Relaxed structures: P63mc BeO(10-10) on R-3c Ga2O3(10-11)

2 cells of BeO(10-10) on 1 of Ga2O3(10-11), with [1-213] along [1-210]; the film is strained by +3.8% and −3.9% in the plane and +0.2% along its normal. The learned potential PET-MAD placed the film on the substrate, for up to three pairs of terminations. DFT then relaxed up to 6 Å on each side of the interface, with the rest of the substrate held and the rest of the film rigid, and the same atoms of each slab alone.

The slab of R-3c Ga2O3(10-11) alone (18 Ga and 27 O atoms), relaxed in r2SCAN+rVV10:
45
Lattice="4.9855 0 0 -2.4927 4.6996 0 0 0 32" pbc="T T F"
O 1.039 4.528 6.86
Ga 2.547 3.928 7.603
O -1.2 2.564 7.711
Ga 2.792 0.969 8.067
O 0.962 0.725 8.351
O 1.707 3.15 9.166
Ga 0.027 2.318 9.265
O 3.581 0.952 9.83
Ga 2.489 4.293 10.414
O -0.738 3.575 10.605
O 0.776 1.322 11.072
Ga 2.5 0.604 11.428
O 1.485 3.942 11.949
Ga 0 2.582 12.322
O 3.249 1.837 12.698
O -0.756 4.328 13.137
Ga 2.493 3.583 13.512
O 0.98 2.238 13.945
Ga 2.493 0.894 14.378
O 4.229 0.149 14.753
O 3.249 2.64 15.192
Ga 0 1.895 15.567
O 1.513 0.55 16
Ga 2.493 3.905 16.433
O 0.756 3.159 16.808
O 4.229 0.951 17.247
Ga 2.493 0.206 17.622
O -1.513 3.561 18.055
Ga 0 2.216 18.488
O 1.736 1.471 18.863
O 0.756 3.962 19.302
Ga 2.492 3.209 19.687
O 3.979 1.854 20.052
Ga 2.5 0.491 20.573
O -1.717 4.471 20.928
O 1.752 2.223 21.398
Ga -0.005 1.498 21.585
O 3.577 0.145 22.169
Ga 2.517 3.475 22.736
O -0.786 2.648 22.833
O 0.959 0.381 23.639
Ga 2.79 0.136 23.932
O 1.292 3.24 24.291
Ga 0.053 1.873 24.391
O 3.527 1.282 25.131

The strained slab of P63mc BeO(10-10) alone (28 Be and 28 O atoms), relaxed in r2SCAN+rVV10:
56
Lattice="4.9855 0 0 -2.4927 4.6996 0 0 0 28" pbc="T T F"
O 0.193 2.207 6.646
O -1.054 4.557 6.646
Be 2.686 0.657 6.871
Be 1.439 3.007 6.871
Be 0.326 0.753 7.282
Be -0.92 3.102 7.282
O 2.668 2.176 7.361
O 1.421 4.526 7.361
O 0.795 1.018 8.946
O -0.451 3.368 8.946
Be 2.179 1.9 8.984
Be 0.933 4.25 8.984
O 3.288 1.01 9.728
Be -0.293 1.92 9.708
O 2.042 3.36 9.728
Be -1.539 4.269 9.708
Be 2.812 0.733 11.28
O 0.169 2.189 11.267
Be 1.565 3.082 11.28
O -1.077 4.539 11.267
Be 0.319 0.733 12.055
O 2.662 2.189 12.067
Be -0.927 3.082 12.055
O 1.415 4.539 12.067
O 0.792 1.014 13.601
Be 2.189 1.907 13.613
O -0.454 3.364 13.601
Be 0.942 4.257 13.613
O 3.285 1.014 14.401
Be -0.304 1.907 14.388
O 2.039 3.364 14.401
Be -1.55 4.257 14.388
Be 2.812 0.733 15.946
O 0.169 2.189 15.934
Be 1.565 3.082 15.946
O -1.077 4.539 15.934
Be 0.319 0.733 16.721
O 2.662 2.189 16.734
Be -0.927 3.082 16.721
O 1.415 4.539 16.734
O 0.798 1.01 18.268
Be 2.198 1.918 18.288
O -0.448 3.36 18.268
Be 0.952 4.268 18.288
Be -0.313 1.899 19.006
Be -1.559 4.249 19.006
O 3.289 1.018 19.051
O 2.043 3.368 19.051
O 0.181 2.177 20.625
O -1.065 4.527 20.625
Be 2.822 0.752 20.701
Be 1.576 3.102 20.701
Be 0.196 0.656 21.108
Be -1.05 3.006 21.108
O 2.687 2.205 21.345
O 1.44 4.555 21.345
